Relaxed surfaces of CuZn2GaSe4 (I-42m)

Miller indices refer to the conventional cell with roughly a = 5.7 Å, c = 11.4 Å. A slab's termination, or an adsorbate's site, needn't be the most stable one. Unless it was free, the lattice is the bulk crystal's, which may come from another functional.

A (001) slab (2 Cu, 2 Ga, 8 Se and 4 Zn atoms), relaxed in RPBE:
16
Lattice="5.7809 0 0 0 5.7809 0 0 0 25.6228" pbc="T T F"
Zn 0 2.89 8.34
Se 4.114 1.329 8.458
Se 1.667 4.452 8.458
Cu 0 0 9.787
Ga 2.89 2.89 9.985
Se 1.403 1.432 11.344
Se 4.378 4.349 11.344
Zn 2.89 0 12.79
Zn 0 2.89 12.833
Se 4.293 1.459 14.279
Se 1.488 4.322 14.279
Ga 0 0 15.638
Cu 2.89 2.89 15.836
Se 1.224 1.562 17.165
Se 4.557 4.219 17.165
Zn 2.89 0 17.283

A (001) slab with CO added as an adsorbate (1 C, 2 Cu, 2 Ga, 1 O, 8 Se and 4 Zn atoms), relaxed in RPBE with the first 11 atoms held:
18
Lattice="5.7809 0 0 0 5.7809 0 0 0 25.6228" pbc="T T F"
Zn 0 2.89 7.09
Se 4.114 1.329 7.208
Se 1.667 4.452 7.208
Cu 0 0 8.537
Ga 2.89 2.89 8.735
Se 1.403 1.432 10.094
Se 4.378 4.349 10.094
Zn 2.89 0 11.54
Zn 0 2.89 11.583
Se 4.293 1.459 13.029
Se 1.488 4.322 13.029
Ga 5.78 5.78 14.388
Cu 2.89 2.889 14.584
Se 1.225 1.558 15.912
Se 4.557 4.218 15.913
Zn 2.888 5.774 16.052
O 1.597 4.152 19.621
C 0.816 3.51 20.148
